Relaxed crystal structures

In3AsP2 (Imm2), relaxed in r2SCAN+rVV10:
{"group": "Imm2", "cell": {"a": 4.206, "b": 12.623, "c": 5.95}, "sites": [["In", "2a", 0, 0, 0.012], ["In", "4d", 0, 0.3295, 0.9971], ["As", "2b", 0, 0.5, 0.2506], ["P", "4d", 0, 0.1673, 0.2526]]}
